Relaxed structures from a DFT study of CH3N(CH3)CH2CHN(CH2)CH2 adsorbed on Si-terminated NiSi2(111)

They can include metastable forms and reference structures, such as a clean host or a free molecule. Learned potentials proposed many of the starting structures, and made any amorphous part.

A slab (C6H13N2Ni36Si72), relaxed in rev-vdW-DF2 with the first 54 atoms held:
129
Lattice="11.5344 0 0 -5.7672 9.9891 0 0 0 30" pbc="T T F"
Si 0 2.22 6
Si 3.845 2.22 6
Si 7.69 2.22 6
Si -1.922 5.55 6
Si 1.922 5.55 6
Si 5.767 5.55 6
Si -3.845 8.879 6
Si 0 8.879 6
Si 3.845 8.879 6
Ni 1.922 1.11 6.785
Ni 5.767 1.11 6.785
Ni 9.612 1.11 6.785
Ni 0 4.44 6.785
Ni 3.845 4.44 6.785
Ni 7.69 4.44 6.785
Ni -1.922 7.769 6.785
Ni 1.922 7.769 6.785
Ni 5.767 7.769 6.785
Si 0 0 7.57
Si 3.845 0 7.57
Si 7.69 0 7.57
Si -1.922 3.33 7.57
Si 1.922 3.33 7.57
Si 5.767 3.33 7.57
Si -3.845 6.659 7.57
Si 0 6.659 7.57
Si 3.845 6.659 7.57
Si 1.922 1.11 9.139
Si 5.767 1.11 9.139
Si 9.612 1.11 9.139
Si 0 4.44 9.139
Si 3.845 4.44 9.139
Si 7.69 4.44 9.139
Si -1.922 7.769 9.139
Si 1.922 7.769 9.139
Si 5.767 7.769 9.139
Ni 0 0 9.924
Ni 3.845 0 9.924
Ni 7.69 0 9.924
Ni -1.922 3.33 9.924
Ni 1.922 3.33 9.924
Ni 5.767 3.33 9.924
Ni -3.845 6.659 9.924
Ni 0 6.659 9.924
Ni 3.845 6.659 9.924
Si 0 2.22 10.709
Si 3.845 2.22 10.709
Si 7.69 2.22 10.709
Si -1.922 5.55 10.709
Si 1.922 5.55 10.709
Si 5.767 5.55 10.709
Si -3.845 8.879 10.709
Si 0 8.879 10.709
Si 3.845 8.879 10.709
Si -1.899 3.306 12.271
Si 1.955 3.315 12.282
Si 5.807 3.308 12.27
Si -3.814 6.636 12.277
Si 0.035 6.64 12.281
Si 3.874 6.638 12.281
Si -5.742 9.974 12.277
Si -1.885 9.976 12.278
Si 1.953 9.98 12.27
Ni -1.895 5.513 13.047
Ni 3.868 8.869 13.046
Ni 0.019 2.201 13.05
Ni 3.896 2.205 13.052
Ni 7.723 2.2 13.089
Ni 1.956 5.53 13.068
Ni 5.808 5.516 13.054
Ni -3.812 8.862 13.063
Ni 0.044 8.875 13.05
Si 1.959 1.106 13.786
Si -1.874 7.741 13.774
Si 5.789 7.744 13.786
Si 5.803 1.09 13.886
Si 9.65 1.086 13.876
Si 0.034 4.414 13.853
Si 3.885 4.42 13.86
Si 7.727 4.419 13.886
Si 1.96 7.753 13.855
Si -1.861 5.502 15.445
Si 3.889 8.851 15.45
Si 0.048 2.192 15.456
Si 3.915 2.206 15.452
Si 7.74 2.188 15.477
Si 1.979 5.521 15.458
Si 5.823 5.511 15.457
Si -3.79 8.854 15.455
Si 0.069 8.852 15.451
Ni 1.988 1.113 16.045
Ni -1.843 7.721 16.023
Ni 5.802 7.734 16.042
Ni 5.807 1.071 16.206
Ni 9.677 1.066 16.185
Ni 0.058 4.405 16.159
Ni 3.905 4.417 16.168
Ni 7.748 4.422 16.206
Ni 1.978 7.737 16.163
Si -1.862 3.297 16.898
Si 1.98 3.283 16.882
Si 5.819 3.301 16.915
Si 0.032 6.638 16.888
Si -3.786 6.717 16.896
Si 3.921 6.651 16.893
Si -5.617 9.932 16.935
Si -1.941 9.908 16.899
Si 1.977 9.956 16.907
C -3.771 7.385 18.775
C -5.013 9.535 18.827
C -2.491 9.506 18.773
N -3.758 8.823 18.897
H 5.752 8.841 19.201
H -1.7 8.87 19.199
H 3.264 0.468 19.323
H 1.548 1.502 19.3
H -2.872 6.966 19.254
H 6.867 6.98 19.27
H 3.944 9.909 19.525
N -0.493 1.567 19.56
C 0.755 0.827 19.663
H 0.463 3.433 19.728
H 8.993 1.469 19.978
H -1.292 3.454 20.021
C 9.892 0.846 20.088
C -0.369 2.878 20.185
H 0.994 0.564 20.725
H 10.017 0.591 21.165
H -0.193 2.806 21.282

A slab (C6H13N2Ni36Si72), relaxed in rev-vdW-DF2 with the first 54 atoms held:
129
Lattice="11.5344 0 0 -5.7672 9.9891 0 0 0 30" pbc="T T F"
Si 0 2.22 6
Si 3.845 2.22 6
Si 7.69 2.22 6
Si -1.922 5.55 6
Si 1.922 5.55 6
Si 5.767 5.55 6
Si -3.845 8.879 6
Si 0 8.879 6
Si 3.845 8.879 6
Ni 1.922 1.11 6.785
Ni 5.767 1.11 6.785
Ni 9.612 1.11 6.785
Ni 0 4.44 6.785
Ni 3.845 4.44 6.785
Ni 7.69 4.44 6.785
Ni -1.922 7.769 6.785
Ni 1.922 7.769 6.785
Ni 5.767 7.769 6.785
Si 0 0 7.57
Si 3.845 0 7.57
Si 7.69 0 7.57
Si -1.922 3.33 7.57
Si 1.922 3.33 7.57
Si 5.767 3.33 7.57
Si -3.845 6.659 7.57
Si 0 6.659 7.57
Si 3.845 6.659 7.57
Si 1.922 1.11 9.139
Si 5.767 1.11 9.139
Si 9.612 1.11 9.139
Si 0 4.44 9.139
Si 3.845 4.44 9.139
Si 7.69 4.44 9.139
Si -1.922 7.769 9.139
Si 1.922 7.769 9.139
Si 5.767 7.769 9.139
Ni 0 0 9.924
Ni 3.845 0 9.924
Ni 7.69 0 9.924
Ni -1.922 3.33 9.924
Ni 1.922 3.33 9.924
Ni 5.767 3.33 9.924
Ni -3.845 6.659 9.924
Ni 0 6.659 9.924
Ni 3.845 6.659 9.924
Si 0 2.22 10.709
Si 3.845 2.22 10.709
Si 7.69 2.22 10.709
Si -1.922 5.55 10.709
Si 1.922 5.55 10.709
Si 5.767 5.55 10.709
Si -3.845 8.879 10.709
Si 0 8.879 10.709
Si 3.845 8.879 10.709
Si -1.881 3.304 12.271
Si 1.944 3.306 12.27
Si 5.8 3.314 12.282
Si -3.816 6.637 12.281
Si 0.03 6.634 12.277
Si 3.878 6.639 12.281
Si -5.739 9.979 12.27
Si -1.899 9.975 12.276
Si 1.959 9.975 12.277
Ni 3.862 2.203 13.05
Ni 1.948 5.513 13.049
Ni -3.824 8.871 13.047
Ni 0.034 2.197 13.096
Ni 7.742 2.203 13.052
Ni -1.883 5.511 13.051
Ni 5.801 5.529 13.068
Ni 0.031 8.861 13.061
Ni 3.886 8.873 13.051
Si 5.804 1.105 13.779
Si -1.902 7.739 13.775
Si 1.968 7.74 13.781
Si 1.961 1.086 13.887
Si 9.646 1.087 13.891
Si 0.035 4.418 13.886
Si 3.876 4.416 13.854
Si 7.729 4.415 13.86
Si 5.801 7.752 13.853
Si 1.979 5.499 15.449
Si 0.056 8.847 15.45
Si -3.805 8.852 15.448
Si 0.051 2.185 15.486
Si 3.888 2.195 15.451
Si 7.756 2.193 15.455
Si -1.869 5.503 15.452
Si 5.826 5.514 15.458
Si 3.91 8.85 15.451
Ni 5.823 1.104 16.032
Ni -1.894 7.725 16.027
Ni 2 7.719 16.036
Ni 1.989 1.069 16.207
Ni 9.65 1.064 16.214
Ni 0.055 4.421 16.206
Ni 3.901 4.405 16.162
Ni 7.747 4.405 16.168
Ni 5.823 7.737 16.16
Si -1.873 3.298 16.915
Si 1.98 3.299 16.914
Si 5.82 3.272 16.888
Si -3.77 6.642 16.887
Si 3.884 6.637 16.874
Si 0.049 6.724 16.901
Si -1.793 9.913 16.899
Si 1.892 9.903 16.917
Si -5.714 9.952 16.914
C -0.004 7.404 18.802
C -1.203 9.576 18.778
C 1.276 9.564 18.79
N 0.032 8.845 18.881
H 2.065 6.825 19.097
H -1.001 7.084 19.146
H 4.672 0.57 19.262
H 6.928 0.56 19.268
H -2.012 9.014 19.269
H 2.068 9.012 19.315
H 0.86 5.599 19.536
C 1.088 6.692 19.595
H 3.286 6.722 21.005
N 1.228 7.144 20.974
H -0.815 7.506 21.346
C 2.382 6.508 21.594
H 2.273 5.402 21.665
H -0.276 5.854 21.795
C 0.023 6.928 21.759
H 2.525 6.906 22.608
H 0.192 7.271 22.789

A slab (C6H13N2Ni36Si72), relaxed in rev-vdW-DF2 with the first 54 atoms held:
129
Lattice="11.5344 0 0 -5.7672 9.9891 0 0 0 30" pbc="T T F"
Si 0 2.22 6
Si 3.845 2.22 6
Si 7.69 2.22 6
Si -1.922 5.55 6
Si 1.922 5.55 6
Si 5.767 5.55 6
Si -3.845 8.879 6
Si 0 8.879 6
Si 3.845 8.879 6
Ni 1.922 1.11 6.785
Ni 5.767 1.11 6.785
Ni 9.612 1.11 6.785
Ni 0 4.44 6.785
Ni 3.845 4.44 6.785
Ni 7.69 4.44 6.785
Ni -1.922 7.769 6.785
Ni 1.922 7.769 6.785
Ni 5.767 7.769 6.785
Si 0 0 7.57
Si 3.845 0 7.57
Si 7.69 0 7.57
Si -1.922 3.33 7.57
Si 1.922 3.33 7.57
Si 5.767 3.33 7.57
Si -3.845 6.659 7.57
Si 0 6.659 7.57
Si 3.845 6.659 7.57
Si 1.922 1.11 9.139
Si 5.767 1.11 9.139
Si 9.612 1.11 9.139
Si 0 4.44 9.139
Si 3.845 4.44 9.139
Si 7.69 4.44 9.139
Si -1.922 7.769 9.139
Si 1.922 7.769 9.139
Si 5.767 7.769 9.139
Ni 0 0 9.924
Ni 3.845 0 9.924
Ni 7.69 0 9.924
Ni -1.922 3.33 9.924
Ni 1.922 3.33 9.924
Ni 5.767 3.33 9.924
Ni -3.845 6.659 9.924
Ni 0 6.659 9.924
Ni 3.845 6.659 9.924
Si 0 2.22 10.709
Si 3.845 2.22 10.709
Si 7.69 2.22 10.709
Si -1.922 5.55 10.709
Si 1.922 5.55 10.709
Si 5.767 5.55 10.709
Si -3.845 8.879 10.709
Si 0 8.879 10.709
Si 3.845 8.879 10.709
Si -1.899 3.304 12.276
Si 1.962 3.307 12.279
Si 5.798 3.309 12.279
Si -3.824 6.647 12.27
Si 3.885 6.649 12.272
Si 0.031 6.653 12.276
Si -5.734 9.959 12.273
Si -1.89 9.973 12.279
Si 1.955 9.97 12.278
Ni -1.912 5.542 13.046
Ni 1.977 5.548 13.047
Ni 0.034 2.172 13.052
Ni 3.881 2.199 13.063
Ni 7.721 2.196 13.06
Ni 5.799 5.535 13.064
Ni -3.812 8.855 13.068
Ni 0.035 8.865 13.061
Ni 3.884 8.859 13.07
Si 0.034 4.42 13.659
Si 1.966 1.083 13.859
Si 5.803 1.089 13.868
Si 9.643 1.084 13.863
Si 3.885 4.416 13.855
Si 7.717 4.415 13.852
Si 5.805 7.748 13.873
Si -1.884 7.754 13.86
Si 1.96 7.757 13.861
Si 0.065 2.163 15.461
Si 3.9 2.188 15.469
Si 7.742 2.181 15.459
Si -1.878 5.519 15.451
Si 1.993 5.53 15.455
Si 5.819 5.522 15.45
Si -3.784 8.84 15.457
Si 0.058 8.853 15.462
Si 3.902 8.85 15.46
Ni 0.064 4.399 15.86
Ni 1.99 1.069 16.162
Ni 5.821 1.078 16.173
Ni 9.664 1.082 16.167
Ni 3.897 4.411 16.154
Ni 7.738 4.4 16.151
Ni -1.853 7.731 16.163
Ni 1.975 7.746 16.163
Ni 5.826 7.738 16.184
Si 1.902 3.335 16.921
Si 5.817 3.301 16.881
Si -1.783 3.356 16.892
Si 0.065 6.514 16.901
Si -3.777 6.617 16.909
Si 3.888 6.622 16.908
Si -1.867 9.946 16.898
Si -5.712 9.971 16.913
Si 1.98 9.959 16.906
C 1.212 3.589 18.813
C -1.239 3.757 18.782
C 0.09 5.822 18.791
N 0.032 4.397 18.984
H 0.92 2.561 19.08
H -2.039 4.399 19.183
H 1.008 6.233 19.234
H -1.254 2.79 19.309
H 2.752 5.021 19.347
H -0.777 6.288 19.285
N 3.506 3.116 19.618
H 2.407 1.306 19.707
C 2.383 4.04 19.692
H 4.938 4.654 19.687
H 4.121 1.181 20.125
H 5.551 3.028 20.09
C 3.23 1.818 20.223
C 4.698 3.714 20.205
H 2.023 4.17 20.742
H 2.976 1.906 21.304
H 4.569 3.929 21.29

A slab (C6H13N2Ni36Si72), relaxed in rev-vdW-DF2 with the first 54 atoms held:
129
Lattice="11.5344 0 0 -5.7672 9.9891 0 0 0 30" pbc="T T F"
Si 0 2.22 6
Si 3.845 2.22 6
Si 7.69 2.22 6
Si -1.922 5.55 6
Si 1.922 5.55 6
Si 5.767 5.55 6
Si -3.845 8.879 6
Si 0 8.879 6
Si 3.845 8.879 6
Ni 1.922 1.11 6.785
Ni 5.767 1.11 6.785
Ni 9.612 1.11 6.785
Ni 0 4.44 6.785
Ni 3.845 4.44 6.785
Ni 7.69 4.44 6.785
Ni -1.922 7.769 6.785
Ni 1.922 7.769 6.785
Ni 5.767 7.769 6.785
Si 0 0 7.57
Si 3.845 0 7.57
Si 7.69 0 7.57
Si -1.922 3.33 7.57
Si 1.922 3.33 7.57
Si 5.767 3.33 7.57
Si -3.845 6.659 7.57
Si 0 6.659 7.57
Si 3.845 6.659 7.57
Si 1.922 1.11 9.139
Si 5.767 1.11 9.139
Si 9.612 1.11 9.139
Si 0 4.44 9.139
Si 3.845 4.44 9.139
Si 7.69 4.44 9.139
Si -1.922 7.769 9.139
Si 1.922 7.769 9.139
Si 5.767 7.769 9.139
Ni 0 0 9.924
Ni 3.845 0 9.924
Ni 7.69 0 9.924
Ni -1.922 3.33 9.924
Ni 1.922 3.33 9.924
Ni 5.767 3.33 9.924
Ni -3.845 6.659 9.924
Ni 0 6.659 9.924
Ni 3.845 6.659 9.924
Si 0 2.22 10.709
Si 3.845 2.22 10.709
Si 7.69 2.22 10.709
Si -1.922 5.55 10.709
Si 1.922 5.55 10.709
Si 5.767 5.55 10.709
Si -3.845 8.879 10.709
Si 0 8.879 10.709
Si 3.845 8.879 10.709
Si -1.898 3.316 12.275
Si 1.961 3.315 12.277
Si 5.799 3.32 12.27
Si -3.823 6.636 12.27
Si 0.033 6.644 12.281
Si 3.888 6.634 12.271
Si -5.736 9.963 12.276
Si -1.888 9.969 12.28
Si 1.952 9.967 12.281
Ni 3.889 2.213 13.05
Ni -1.905 5.534 13.05
Ni -3.818 8.843 13.049
Ni 0.032 2.201 13.06
Ni 7.713 2.212 13.05
Ni 1.976 5.533 13.052
Ni 5.803 5.527 13.098
Ni 3.885 8.841 13.051
Ni 0.034 8.859 13.069
Si 1.971 1.081 13.777
Si 9.634 1.079 13.775
Si 0.037 4.436 13.777
Si 5.803 1.093 13.855
Si 3.881 4.416 13.89
Si 7.73 4.416 13.889
Si -1.891 7.746 13.855
Si 1.963 7.745 13.859
Si 5.805 7.748 13.886
Si 0.057 2.189 15.443
Si 3.914 2.193 15.45
Si -3.787 8.834 15.448
Si 7.731 2.193 15.45
Si -1.877 5.527 15.45
Si 1.991 5.526 15.453
Si 5.822 5.516 15.488
Si 0.053 8.845 15.458
Si 3.899 8.83 15.451
Ni 2.002 1.066 16.031
Ni 9.642 1.062 16.031
Ni 0.058 4.436 16.031
Ni 5.823 1.078 16.163
Ni 3.886 4.396 16.214
Ni 7.762 4.397 16.212
Ni -1.868 7.736 16.163
Ni 1.979 7.736 16.168
Ni 5.824 7.753 16.206
Si 0.055 0.069 16.893
Si -1.784 3.249 16.896
Si 1.893 3.248 16.91
Si 5.822 3.293 16.915
Si -3.788 6.63 16.914
Si 0.052 6.603 16.888
Si 3.895 6.628 16.915
Si -1.89 9.97 16.884
Si 1.993 9.968 16.878
C 0.085 0.727 18.802
C -1.191 2.904 18.77
C 1.285 2.901 18.788
N 0.045 2.171 18.893
H 1.077 0.405 19.161
H 4.794 8.917 19.208
H 2.089 2.336 19.284
H 9.524 2.361 19.261
H -1.077 3.886 19.254
H 1.177 3.885 19.272
H 9.543 0.357 19.397
C 4.798 9.947 19.603
N 5.083 9.855 21.029
H 4.588 7.814 21.121
H -0.291 1.912 21.334
C 4.345 8.754 21.635
H 3.242 8.902 21.589
C 10.621 1.11 21.749
H 9.555 1.434 21.705
H 4.632 8.658 22.692
H 10.89 0.973 22.806
